Relaxed structures: Pm-3m KZnF3(110) on Pnma LaGaO3(001)

2 cells of KZnF3(110) on 1 of LaGaO3(001), with [1-10] along [100]; the film is strained by −3.7% and −3.8% in the plane and +3.6% along its normal. The learned potential PET-MAD placed the film on the substrate, for up to three pairs of terminations. DFT then relaxed up to 6 Å on each side of the interface, with the rest of the substrate held and the rest of the film rigid, and the same atoms of each slab alone.

The interface (42 F, 14 Ga, 14 K, 14 La, 42 O and 14 Zn atoms), relaxed in r2SCAN+rVV10:
140
Lattice="5.4908 0 0 0 7.7711 0 0 0 53.76" pbc="T T F"
O 4.547 0.043 7.265
O 4.545 3.844 7.265
O 2.488 5.83 7.874
La 0.047 1.947 8.184
La 5.476 5.832 8.188
O 2.627 1.942 8.329
Ga 2.943 3.956 8.27
Ga 2.944 7.705 8.27
O 1.28 4.029 9.422
O 1.281 7.627 9.425
O 3.949 4.169 9.871
O 3.951 7.482 9.869
O 5.372 1.943 10.598
Ga 0.012 0.014 10.984
La 2.821 1.944 10.952
Ga 0.012 3.873 10.985
La 2.604 5.829 10.967
O 0.125 5.828 11.326
O 1.51 0.305 12.224
O 1.51 3.58 12.224
O 4.265 0.287 12.511
O 4.265 3.599 12.511
O 2.795 5.828 13.362
Ga 2.745 0 13.744
La 0.122 1.943 13.716
Ga 2.745 3.886 13.744
La 5.369 5.828 13.772
O 2.696 1.943 14.126
O 1.226 4.173 14.977
O 1.226 7.484 14.977
O 3.972 4.173 15.266
O 3.972 7.484 15.266
O 5.441 1.943 16.117
Ga 0 0 16.499
La 2.867 1.943 16.527
Ga 0 3.886 16.499
La 2.624 5.828 16.471
O 0.05 5.828 16.881
O 1.519 0.287 17.732
O 1.519 3.599 17.732
O 4.265 0.287 18.021
O 4.265 3.599 18.021
O 2.795 5.828 18.873
La 0.122 1.943 19.226
Ga 2.745 0 19.254
Ga 2.745 3.886 19.254
La 5.369 5.828 19.283
O 2.696 1.943 19.636
O 1.22 4.162 20.469
O 1.221 7.494 20.469
O 3.971 4.162 20.776
O 3.972 7.494 20.776
O 5.431 1.943 21.673
Ga 0.001 3.893 21.993
La 2.639 5.828 21.986
Ga 0.001 7.763 21.992
La 2.887 1.943 22.058
O 0.062 5.829 22.356
O 1.532 0.239 23.182
O 1.533 3.646 23.181
O 4.296 0.219 23.558
O 4.296 3.666 23.558
O 2.839 5.829 24.436
Ga 2.698 0.018 24.735
La 0.143 1.942 24.715
Ga 2.698 3.868 24.735
La 5.436 5.828 24.748
O 2.764 1.943 24.965
O 1.164 4.044 25.885
O 1.165 7.612 25.885
F 4.015 4.095 26.247
F 4.015 7.562 26.247
F 5.486 1.943 27.315
Zn 0.217 3.903 27.572
Zn 0.217 7.753 27.572
K 2.869 1.943 27.655
K 2.795 5.829 27.731
F 0.009 5.828 27.848
F 1.553 0.081 29.081
F 4.337 0.117 29.085
F 1.553 3.804 29.08
F 4.338 3.768 29.085
Zn 2.96 0.011 30.544
Zn 2.96 3.874 30.543
F 2.94 5.828 30.488
K 0.198 1.942 30.602
F 2.926 1.942 30.646
K 0.191 5.827 30.566
F 1.584 0 32.023
F 4.33 0 32.023
F 1.584 3.885 32.023
F 4.33 3.885 32.023
Zn 0.212 0 33.501
F 0.212 1.942 33.501
K 2.957 1.942 33.501
Zn 0.212 3.885 33.501
F 0.212 5.828 33.501
K 2.957 5.828 33.501
F 1.584 0 34.979
F 4.33 0 34.979
F 1.584 3.885 34.979
F 4.33 3.885 34.979
Zn 2.957 0 36.457
K 0.212 1.942 36.457
F 2.957 1.942 36.457
Zn 2.957 3.885 36.457
K 0.212 5.828 36.457
F 2.957 5.828 36.457
F 1.584 0 37.935
F 4.33 0 37.935
F 1.584 3.885 37.935
F 4.33 3.885 37.935
Zn 0.212 0 39.414
F 0.212 1.942 39.414
K 2.957 1.942 39.414
Zn 0.212 3.885 39.414
F 0.212 5.828 39.414
K 2.957 5.828 39.414
F 1.584 0 40.892
F 4.33 0 40.892
F 1.584 3.885 40.892
F 4.33 3.885 40.892
K 0.181 1.942 42.343
K 0.181 5.828 42.343
Zn 2.958 0.001 42.372
F 2.964 1.944 42.368
Zn 2.958 3.887 42.372
F 2.964 5.829 42.368
F 1.459 -0.001 43.703
F 1.459 3.885 43.703
F 4.241 0 43.952
F 4.241 3.886 43.952
Zn 0.244 0.001 45.289
K 2.798 1.945 45.341
Zn 0.244 3.887 45.289
K 2.798 5.831 45.341
F 5.374 1.945 45.432
F 5.374 5.831 45.432
F 1.665 0 46.509
F 1.665 3.886 46.509

The strained slab of Pm-3m KZnF3(110) alone (42 F, 14 K and 14 Zn atoms), relaxed in r2SCAN+rVV10:
70
Lattice="5.4908 0 0 0 7.7711 0 0 0 33.6" pbc="T T F"
F 1.695 0.003 6.767
F 1.695 3.88 6.767
F 5.414 1.942 7.842
F 5.412 5.827 7.821
K 2.833 1.942 7.902
K 2.832 5.827 7.89
Zn 0.27 3.886 7.977
Zn 0.269 7.769 7.977
F 4.252 3.89 9.295
F 4.251 7.764 9.294
F 1.474 3.888 9.57
F 1.473 7.765 9.571
K 0.208 1.941 10.926
F 2.997 1.941 10.889
Zn 2.982 3.885 10.883
K 0.207 5.826 10.931
F 2.997 5.827 10.901
Zn 2.982 7.769 10.883
F 1.609 3.883 12.368
F 4.354 3.883 12.368
F 1.609 7.769 12.368
F 4.354 7.769 12.368
F 0.236 1.941 13.846
K 2.981 1.941 13.846
Zn 0.236 3.883 13.846
F 0.236 5.826 13.846
K 2.981 5.826 13.846
Zn 0.236 7.769 13.846
F 1.609 3.883 15.325
F 4.354 3.883 15.325
F 1.609 7.769 15.325
F 4.354 7.769 15.325
K 0.236 1.941 16.802
F 2.981 1.941 16.802
Zn 2.981 3.883 16.802
K 0.236 5.826 16.802
F 2.981 5.826 16.802
Zn 2.981 7.769 16.802
F 1.609 3.883 18.281
F 4.354 3.883 18.281
F 1.609 7.769 18.281
F 4.354 7.769 18.281
F 0.236 1.941 19.759
K 2.981 1.941 19.759
Zn 0.236 3.883 19.759
F 0.236 5.826 19.759
K 2.981 5.826 19.759
Zn 0.236 7.769 19.759
F 1.609 3.883 21.237
F 4.354 3.883 21.237
F 1.609 7.769 21.237
F 4.354 7.769 21.237
Zn 2.982 0 22.717
K 0.205 1.941 22.688
F 2.989 1.942 22.713
Zn 2.982 3.885 22.717
K 0.205 5.826 22.688
F 2.989 5.827 22.713
F 1.483 3.883 24.048
F 1.483 7.769 24.048
F 4.265 3.884 24.297
F 4.265 7.77 24.297
Zn 0.269 0 25.634
Zn 0.269 3.885 25.634
K 2.822 1.943 25.686
K 2.822 5.829 25.686
F 5.398 1.944 25.777
F 5.398 5.829 25.777
F 1.69 3.884 26.854
F 1.69 7.77 26.854

The interface (42 F, 14 Ga, 14 K, 14 La, 42 O and 14 Zn atoms), relaxed in r2SCAN+rVV10:
140
Lattice="5.4908 0 0 0 7.7711 0 0 0 53.76" pbc="T T F"
O 0.704 3.737 7.221
O 4.388 7.751 7.195
O 2.873 5.605 7.882
La 5.369 1.809 8.238
Ga 2.332 3.85 8.184
La 5.309 5.69 8.184
Ga 2.888 7.601 8.249
O 2.819 2.04 8.383
O 1.222 7.546 9.093
O 4.173 4.099 9.735
O 1.477 4.109 9.832
O 3.905 7.564 9.893
O 0.019 1.887 10.658
La 2.812 2.017 10.971
Ga 0.026 3.872 11.049
La 2.698 5.786 11.009
Ga 5.462 0.005 11.079
O 0.095 5.875 11.374
O 1.559 0.274 12.204
O 1.473 3.578 12.371
O 4.265 0.287 12.562
O 4.265 3.599 12.562
O 2.795 5.828 13.413
Ga 2.745 0 13.795
La 0.122 1.943 13.767
Ga 2.745 3.886 13.795
La 5.369 5.828 13.823
O 2.696 1.943 14.177
O 1.226 4.173 15.028
O 1.226 7.484 15.028
O 3.972 4.173 15.317
O 3.972 7.484 15.317
O 5.441 1.943 16.169
La 2.624 5.828 16.522
Ga 0 0 16.55
La 2.867 1.943 16.578
Ga 0 3.886 16.55
O 0.05 5.828 16.932
O 1.519 0.287 17.784
O 1.519 3.599 17.784
O 4.265 0.287 18.072
O 4.265 3.599 18.072
O 2.795 5.828 18.924
Ga 2.745 0 19.305
La 0.122 1.943 19.277
Ga 2.745 3.886 19.305
La 5.369 5.828 19.334
O 2.696 1.943 19.687
O 1.197 7.485 20.501
O 1.315 4.168 20.632
O 4.058 4.171 20.717
O 3.938 7.542 20.856
O 0.051 1.943 21.734
Ga 5.473 3.894 22.041
Ga 5.487 7.768 22.048
La 2.794 1.931 22.098
La 2.675 5.807 22.055
O 5.449 5.837 22.389
O 1.568 0.143 23.195
O 4.075 3.588 23.338
O 1.31 3.768 23.526
O 4.311 0.267 23.652
O 2.872 5.835 24.519
Ga 2.671 0.022 24.794
La 0.073 1.978 24.802
Ga 2.864 3.861 24.805
La 5.461 5.828 24.777
O 2.603 1.952 25.005
O 1.118 7.594 25.924
O 4.381 3.965 25.987
F 1.521 4.138 26.269
F 3.963 7.653 26.332
F 0.093 1.949 27.423
Zn 5.402 3.909 27.647
Zn 0.149 7.755 27.62
K 2.793 1.959 27.721
K 2.766 5.84 27.787
F 5.479 5.838 27.896
F 1.455 0.079 29.133
F 1.339 3.82 29.135
F 4.234 0.116 29.15
F 4.114 3.8 29.167
Zn 2.811 0.021 30.607
Zn 2.742 3.888 30.615
K 0.03 5.843 30.63
F 2.779 5.84 30.562
K 0.033 1.951 30.659
F 2.763 1.955 30.701
F 1.402 0.011 32.09
F 4.147 0.011 32.09
F 1.402 3.897 32.09
F 4.147 3.897 32.09
Zn 0.029 0.011 33.568
F 0.029 1.954 33.568
K 2.775 1.954 33.568
Zn 0.029 3.897 33.568
F 0.029 5.839 33.568
K 2.775 5.839 33.568
F 1.402 0.011 35.046
F 4.147 0.011 35.046
F 1.402 3.897 35.046
F 4.147 3.897 35.046
Zn 2.775 0.011 36.524
K 0.029 1.954 36.524
F 2.775 1.954 36.524
Zn 2.775 3.897 36.524
K 0.029 5.839 36.524
F 2.775 5.839 36.524
F 1.402 0.011 38.002
F 4.147 0.011 38.002
F 1.402 3.897 38.002
F 4.147 3.897 38.002
Zn 0.029 0.011 39.48
F 0.029 1.954 39.48
K 2.775 1.954 39.48
Zn 0.029 3.897 39.48
F 0.029 5.839 39.48
K 2.775 5.839 39.48
F 1.402 0.011 40.958
F 4.147 0.011 40.958
F 1.402 3.897 40.958
F 4.147 3.897 40.958
Zn 2.776 0.013 42.439
F 2.782 1.955 42.435
K 5.489 1.954 42.41
Zn 2.776 3.898 42.439
F 2.782 5.84 42.435
K 5.489 5.84 42.41
F 1.276 0.011 43.77
F 1.276 3.896 43.77
F 4.058 0.012 44.019
F 4.058 3.897 44.019
Zn 0.062 0.013 45.355
K 2.615 1.957 45.408
Zn 0.062 3.898 45.355
K 2.615 5.842 45.408
F 5.192 1.957 45.499
F 5.192 5.842 45.499
F 1.483 0.012 46.575
F 1.483 3.897 46.575
